Relaxed structures: Fm-3m MnO(100) on F-43m CuI(110)

4 cells of MnO(100) on 3 of CuI(110), with [01-1] along [001]; the film is strained by +1.1% and −2.8% in the plane and +1.0% along its normal. The learned potential PET-MAD placed the film on the substrate, for up to three pairs of terminations. DFT then relaxed up to 6 Å on each side of the interface, with the rest of the substrate held and the rest of the film rigid, and the same atoms of each slab alone.

The interface (27 Cu, 27 I, 72 Mn and 72 O atoms), relaxed in r2SCAN+rVV10:
198
Lattice="0 5.9851 0 -12.6964 0 0 0 0 51.2" pbc="T T F"
I -10.597 1.431 6.576
I -6.365 1.431 6.576
I -2.132 1.431 6.576
Cu -8.482 0.667 7.768
Cu -4.25 0.667 7.768
Cu -0.018 0.667 7.768
Cu -10.559 2.717 8.759
Cu -6.327 2.717 8.759
Cu -2.095 2.717 8.759
I -12.683 4.346 8.891
I -8.451 4.346 8.891
I -4.219 4.346 8.891
Cu -12.69 5.941 10.892
Cu -8.458 5.941 10.892
Cu -4.226 5.941 10.892
I -10.576 1.448 11.014
I -6.344 1.448 11.014
I -2.112 1.448 11.014
Cu -10.58 2.993 13.088
Cu -6.348 2.993 13.088
Cu -2.116 2.993 13.088
I -8.464 4.489 13.088
I -4.232 4.489 13.088
I 0 4.489 13.088
Cu -8.464 0 15.204
Cu -4.232 0 15.204
Cu 0 0 15.204
I -10.58 1.496 15.204
I -6.348 1.496 15.204
I -2.116 1.496 15.204
Cu -10.58 2.993 17.32
Cu -6.348 2.993 17.32
Cu -2.116 2.993 17.32
I -8.464 4.489 17.32
I -4.232 4.489 17.32
I 0 4.489 17.32
I -10.578 1.372 19.336
I -6.378 1.375 19.334
I -2.131 1.392 19.332
Cu -8.47 5.865 19.648
Cu -4.245 5.918 19.618
Cu -0.006 5.918 19.624
I -8.537 4.155 21.538
Cu -10.804 2.627 21.576
Cu -6.358 2.591 21.598
Cu -2.294 2.653 21.574
I -4.319 4.291 21.58
I -0.121 4.252 21.553
Cu -12.658 0.801 22.226
Cu -4.21 0.918 22.17
Cu -8.397 0.549 22.47
I -10.562 1.23 23.685
I -6.282 1.214 23.729
I -2.09 1.219 23.672
O -10.185 0.071 26.891
O -7.021 0.071 26.889
O -3.845 0.071 26.878
O -0.662 0.071 26.878
Mn -11.78 1.559 26.879
Mn -8.602 1.56 26.889
Mn -5.423 1.56 26.881
Mn -2.255 1.559 26.872
O -10.186 3.071 26.888
O -7.02 3.071 26.887
O -3.844 3.072 26.876
O -0.662 3.071 26.878
Mn -11.776 4.549 26.883
Mn -8.602 4.549 26.886
Mn -5.429 4.549 26.883
Mn -2.254 4.549 26.879
Mn -10.19 0.128 29.068
Mn -7.016 0.128 29.068
Mn -3.841 0.128 29.065
Mn -0.667 0.128 29.065
O -11.778 1.624 29.073
O -8.602 1.624 29.074
O -5.428 1.625 29.072
O -2.254 1.625 29.072
Mn -10.19 3.121 29.067
Mn -7.015 3.122 29.067
Mn -3.841 3.121 29.066
Mn -0.668 3.121 29.065
O -11.778 4.617 29.075
O -8.603 4.616 29.078
O -5.428 4.617 29.075
O -2.254 4.617 29.072
O -10.19 0.191 31.296
O -7.015 0.191 31.296
O -3.841 0.191 31.296
O -0.668 0.191 31.296
Mn -11.777 1.688 31.296
Mn -8.603 1.688 31.296
Mn -5.428 1.688 31.296
Mn -2.254 1.688 31.296
O -10.19 3.183 31.298
O -7.015 3.183 31.297
O -3.841 3.184 31.296
O -0.668 3.183 31.297
Mn -11.777 4.68 31.295
Mn -8.603 4.68 31.295
Mn -5.428 4.68 31.295
Mn -2.254 4.68 31.296
Mn -10.19 0.255 33.514
Mn -7.015 0.255 33.514
Mn -3.841 0.255 33.514
Mn -0.667 0.255 33.514
O -11.777 1.751 33.514
O -8.603 1.751 33.514
O -5.428 1.751 33.514
O -2.254 1.751 33.514
Mn -10.19 3.247 33.514
Mn -7.015 3.247 33.514
Mn -3.841 3.247 33.514
Mn -0.667 3.247 33.514
O -11.777 4.744 33.514
O -8.603 4.744 33.514
O -5.428 4.744 33.514
O -2.254 4.744 33.514
O -10.19 0.316 35.734
O -7.015 0.316 35.734
O -3.841 0.316 35.734
O -0.667 0.316 35.734
Mn -11.777 1.812 35.734
Mn -8.603 1.812 35.734
Mn -5.428 1.812 35.734
Mn -2.254 1.812 35.734
O -10.19 3.308 35.734
O -7.015 3.308 35.734
O -3.841 3.308 35.734
O -0.667 3.308 35.734
Mn -11.777 4.805 35.734
Mn -8.603 4.805 35.734
Mn -5.428 4.805 35.734
Mn -2.254 4.805 35.734
Mn -10.19 0.377 37.954
Mn -7.015 0.377 37.954
Mn -3.841 0.377 37.954
Mn -0.667 0.377 37.954
O -11.777 1.873 37.954
O -8.603 1.873 37.954
O -5.428 1.873 37.954
O -2.254 1.873 37.954
Mn -10.19 3.369 37.954
Mn -7.015 3.369 37.954
Mn -3.841 3.369 37.954
Mn -0.667 3.369 37.954
O -11.777 4.866 37.954
O -8.603 4.866 37.954
O -5.428 4.866 37.954
O -2.254 4.866 37.954
O -10.19 0.438 40.173
O -7.015 0.438 40.173
O -3.841 0.438 40.173
O -0.667 0.438 40.173
Mn -11.777 1.934 40.173
Mn -8.603 1.934 40.173
Mn -5.428 1.934 40.173
Mn -2.254 1.934 40.173
O -10.19 3.43 40.173
O -7.015 3.43 40.173
O -3.841 3.43 40.173
O -0.667 3.43 40.173
Mn -11.777 4.927 40.173
Mn -8.603 4.927 40.173
Mn -5.428 4.927 40.173
Mn -2.254 4.927 40.173
Mn -10.19 0.499 42.393
Mn -7.015 0.499 42.393
Mn -3.841 0.499 42.393
Mn -0.667 0.499 42.393
O -11.777 1.995 42.393
O -8.603 1.995 42.393
O -5.428 1.995 42.393
O -2.254 1.995 42.393
Mn -10.19 3.491 42.393
Mn -7.015 3.491 42.393
Mn -3.841 3.491 42.393
Mn -0.667 3.491 42.393
O -11.777 4.988 42.393
O -8.603 4.988 42.393
O -5.428 4.988 42.393
O -2.254 4.988 42.393
O -10.19 0.56 44.613
O -7.015 0.56 44.613
O -3.841 0.56 44.613
O -0.667 0.56 44.613
Mn -11.777 2.056 44.613
Mn -8.603 2.056 44.613
Mn -5.428 2.056 44.613
Mn -2.254 2.056 44.613
O -10.19 3.553 44.613
O -7.015 3.553 44.613
O -3.841 3.553 44.613
O -0.667 3.553 44.613
Mn -11.777 5.049 44.613
Mn -8.603 5.049 44.613
Mn -5.428 5.049 44.613
Mn -2.254 5.049 44.613

The strained slab of Fm-3m MnO(100) alone (72 Mn and 72 O atoms), relaxed in r2SCAN+rVV10:
144
Lattice="0 5.9851 0 -12.6964 0 0 0 0 32" pbc="T T F"
O -10.188 0.073 7.138
O -7.014 0.073 7.138
O -3.84 0.073 7.138
O -0.666 0.073 7.138
Mn -11.775 1.556 7.144
Mn -8.601 1.556 7.144
Mn -5.427 1.556 7.144
Mn -2.253 1.556 7.144
O -10.188 3.066 7.138
O -7.014 3.066 7.138
O -3.84 3.066 7.138
O -0.666 3.066 7.138
Mn -11.775 4.548 7.144
Mn -8.601 4.548 7.144
Mn -5.427 4.548 7.144
Mn -2.253 4.548 7.144
Mn -10.188 0.128 9.327
Mn -7.014 0.128 9.327
Mn -3.84 0.128 9.327
Mn -0.666 0.128 9.327
O -11.775 1.623 9.333
O -8.601 1.623 9.333
O -5.427 1.623 9.333
O -2.253 1.623 9.333
Mn -10.188 3.12 9.327
Mn -7.014 3.12 9.327
Mn -3.84 3.12 9.327
Mn -0.666 3.12 9.327
O -11.775 4.616 9.333
O -8.601 4.616 9.333
O -5.427 4.616 9.333
O -2.253 4.616 9.333
O -10.189 0.188 11.557
O -7.015 0.188 11.557
O -3.841 0.188 11.557
O -0.666 0.188 11.557
Mn -11.776 1.685 11.557
Mn -8.602 1.685 11.557
Mn -5.428 1.685 11.557
Mn -2.254 1.685 11.557
O -10.189 3.181 11.557
O -7.015 3.181 11.557
O -3.841 3.181 11.557
O -0.666 3.181 11.557
Mn -11.776 4.678 11.557
Mn -8.602 4.678 11.557
Mn -5.428 4.678 11.557
Mn -2.254 4.678 11.557
Mn -10.19 0.251 13.78
Mn -7.015 0.251 13.78
Mn -3.841 0.251 13.78
Mn -0.667 0.251 13.78
O -11.777 1.747 13.78
O -8.602 1.747 13.78
O -5.428 1.747 13.78
O -2.254 1.747 13.78
Mn -10.19 3.243 13.78
Mn -7.015 3.243 13.78
Mn -3.841 3.243 13.78
Mn -0.667 3.243 13.78
O -11.777 4.739 13.78
O -8.602 4.739 13.78
O -5.428 4.739 13.78
O -2.254 4.739 13.78
O -10.19 0.311 16
O -7.015 0.311 16
O -3.841 0.311 16
O -0.667 0.311 16
Mn -11.777 1.808 16
Mn -8.602 1.808 16
Mn -5.428 1.808 16
Mn -2.254 1.808 16
O -10.19 3.304 16
O -7.015 3.304 16
O -3.841 3.304 16
O -0.667 3.304 16
Mn -11.777 4.8 16
Mn -8.602 4.8 16
Mn -5.428 4.8 16
Mn -2.254 4.8 16
Mn -10.19 0.373 18.22
Mn -7.015 0.373 18.22
Mn -3.841 0.373 18.22
Mn -0.667 0.373 18.22
O -11.777 1.869 18.22
O -8.602 1.869 18.22
O -5.428 1.869 18.22
O -2.254 1.869 18.22
Mn -10.19 3.365 18.22
Mn -7.015 3.365 18.22
Mn -3.841 3.365 18.22
Mn -0.667 3.365 18.22
O -11.777 4.861 18.22
O -8.602 4.861 18.22
O -5.428 4.861 18.22
O -2.254 4.861 18.22
O -10.19 0.434 20.439
O -7.015 0.434 20.439
O -3.841 0.434 20.439
O -0.667 0.434 20.439
Mn -11.777 1.93 20.439
Mn -8.602 1.93 20.439
Mn -5.428 1.93 20.439
Mn -2.254 1.93 20.439
O -10.19 3.426 20.439
O -7.015 3.426 20.439
O -3.841 3.426 20.439
O -0.667 3.426 20.439
Mn -11.777 4.923 20.439
Mn -8.602 4.923 20.439
Mn -5.428 4.923 20.439
Mn -2.254 4.923 20.439
Mn -10.19 0.495 22.659
Mn -7.015 0.495 22.659
Mn -3.841 0.495 22.659
Mn -0.667 0.495 22.659
O -11.777 1.991 22.659
O -8.602 1.991 22.659
O -5.428 1.991 22.659
O -2.254 1.991 22.659
Mn -10.19 3.487 22.659
Mn -7.015 3.487 22.659
Mn -3.841 3.487 22.659
Mn -0.667 3.487 22.659
O -11.777 4.984 22.659
O -8.602 4.984 22.659
O -5.428 4.984 22.659
O -2.254 4.984 22.659
O -10.19 0.556 24.878
O -7.015 0.556 24.878
O -3.841 0.556 24.878
O -0.667 0.556 24.878
Mn -11.777 2.052 24.878
Mn -8.602 2.052 24.878
Mn -5.428 2.052 24.878
Mn -2.254 2.052 24.878
O -10.19 3.548 24.878
O -7.015 3.548 24.878
O -3.841 3.548 24.878
O -0.667 3.548 24.878
Mn -11.777 5.045 24.878
Mn -8.602 5.045 24.878
Mn -5.428 5.045 24.878
Mn -2.254 5.045 24.878
